Relaxed crystal structures

CoInSn2 (C2/m), relaxed in r2SCAN:
{"group": "C2/m", "cell": {"a": 12.824, "b": 4.295, "c": 7.48, "beta": 123.93}, "sites": [["Co", "4i", 0.1762, 0, 0.3513], ["In", "4i", 0.0846, 0, 0.9214], ["Sn", "4i", 0.2465, 0, 0.7583], ["Sn", "4i", 0.4272, 0, 0.5987]]}

CoInSn2 (I4/mmm), relaxed in r2SCAN:
{"group": "I4/mmm", "cell": {"a": 4.406, "c": 17.937}, "sites": [["Co", "4e", 0, 0, 0.0854], ["In", "4c", 0, 0.5, 0], ["Sn", "8g", 0, 0.5, 0.1683]]}

CoInSn2 (Aea2), relaxed in r2SCAN:
{"group": "Aea2", "cell": {"a": 6.205, "b": 6.213, "c": 17.472}, "sites": [["Co", "4a", 0, 0, 0.079], ["Co", "4a", 0, 0, 0.9264], ["Sn", "8b", 0.1625, 0.3368, 0.0003], ["Sn", "8b", 0.2606, 0.2375, 0.1673], ["In", "8b", 0.2629, 0.2379, 0.8355]]}

CoInSn2 (P4/nmm), relaxed in r2SCAN:
{"group": "P4/nmm", "origin": 1, "cell": {"a": 4.351, "c": 9.093}, "sites": [["Co", "2c", 0, 0.5, 0.1866], ["In", "2a", 0, 0, 0], ["Sn", "4f", 0, 0, 0.3368]]}

CoInSn2 (Imma), relaxed in r2SCAN:
{"group": "Imma", "cell": {"a": 6.086, "b": 4.35, "c": 13.025}, "sites": [["Co", "4e", 0, 0.25, 0.0776], ["In", "4c", 0.25, 0.25, 0.25], ["Sn", "8i", 0.2614, 0.25, 0.9124]]}

CoInSn2 (Cmmm), relaxed in r2SCAN:
{"group": "Cmmm", "cell": {"a": 13.285, "b": 4.302, "c": 6.03}, "sites": [["Co", "4g", 0.3262, 0, 0], ["In", "4l", 0, 0.5, 0.2524], ["Sn", "8o", 0.1629, 0, 0.2582]]}

CoInSn2 (Cm), relaxed in r2SCAN:
{"group": "Cm", "cell": {"a": 12.873, "b": 4.346, "c": 7.41, "beta": 124.4}, "sites": [["Co", "2a", 0.174, 0, 0.349], ["Co", "2a", 0.8286, 0, 0.6611], ["In", "2a", 0.0848, 0, 0.9178], ["Sn", "2a", 0.9191, 0, 0.0901], ["Sn", "2a", 0.2476, 0, 0.7606], ["Sn", "2a", 0.7463, 0, 0.2405], ["Sn", "2a", 0.4239, 0, 0.5939], ["In", "2a", 0.5735, 0, 0.4148]]}

CoInSn2 (Immm), relaxed in r2SCAN:
{"group": "Immm", "cell": {"a": 4.331, "b": 4.431, "c": 18.004}, "sites": [["Co", "4i", 0, 0, 0.0797], ["Sn", "2d", 0.5, 0, 0.5], ["Sn", "2b", 0, 0.5, 0.5], ["Sn", "4j", 0.5, 0, 0.1687], ["In", "4j", 0.5, 0, 0.3313]]}

CoInSn2 (P-3m1), relaxed in r2SCAN:
{"group": "P-3m1", "cell": {"a": 4.307, "c": 5.313}, "sites": [["Co", "1a", 0, 0, 0], ["In", "1b", 0, 0, 0.5], ["Sn", "2d", "1/3", "2/3", 0.1697]]}

CoInSn2 (Cmcm), relaxed in r2SCAN:
{"group": "Cmcm", "cell": {"a": 4.299, "b": 13.174, "c": 12.074}, "sites": [["Co", "4c", 0, 0.4922, 0.25], ["Co", "4c", 0, 0.844, 0.25], ["In", "8f", 0, 0.6688, 0.1256], ["Sn", "8f", 0, 0.3308, 0.1193], ["Sn", "8f", 0, 0.0079, 0.1206]]}

CoInSn2 (P21/m), relaxed in r2SCAN:
{"group": "P2_1/m", "cell": {"a": 9.231, "b": 6.202, "c": 6.774, "beta": 116.77}, "sites": [["Co", "2e", 0.8199, 0.25, -0.0008], ["Co", "2e", 0.5057, 0.25, -0.0018], ["In", "4f", 0.0801, -0.0011, 0.2477], ["Sn", "4f", 0.4137, 0.009, 0.2568], ["Sn", "4f", 0.7555, 0.9946, 0.2658]]}

CoInSn2 (Cmcm), no spin, relaxed in r2SCAN:
{"group": "Cmcm", "cell": {"a": 4.278, "b": 13.187, "c": 12.017}, "sites": [["Co", "4c", 0, 0.4918, 0.25], ["Co", "4c", 0, 0.8442, 0.25], ["In", "8f", 0, 0.6687, 0.1258], ["Sn", "8f", 0, 0.3308, 0.1198], ["Sn", "8f", 0, 0.0078, 0.1212]]}

CoInSn2 (Immm), relaxed in r2SCAN:
{"group": "Immm", "cell": {"a": 4.309, "b": 12.132, "c": 13.06}, "sites": [["Co", "4g", 0, 0.24, 0], ["Co", "4i", 0, 0, 0.3331], ["In", "8l", 0, 0.1266, 0.1709], ["Sn", "4h", 0, 0.1252, 0.5], ["Sn", "4h", 0, 0.3806, 0.5], ["Sn", "8l", 0, 0.3739, 0.1643]]}

FeInSn2 (Immm), no spin, relaxed in r2SCAN:
{"group": "Immm", "cell": {"a": 4.307, "b": 12.179, "c": 13.198}, "sites": [["Fe", "4g", 0, 0.239, 0], ["Fe", "4i", 0, 0, 0.3291], ["In", "8l", 0, 0.1252, 0.1696], ["Sn", "4h", 0, 0.124, 0.5], ["Sn", "4h", 0, 0.3784, 0.5], ["Sn", "8l", 0, 0.3749, 0.1597]]}

FeInSn2 (P-3m1), no spin, relaxed in r2SCAN:
{"group": "P-3m1", "cell": {"a": 4.315, "c": 5.33}, "sites": [["Fe", "1a", 0, 0, 0], ["In", "1b", 0, 0, 0.5], ["Sn", "2d", "1/3", "2/3", 0.1659]]}
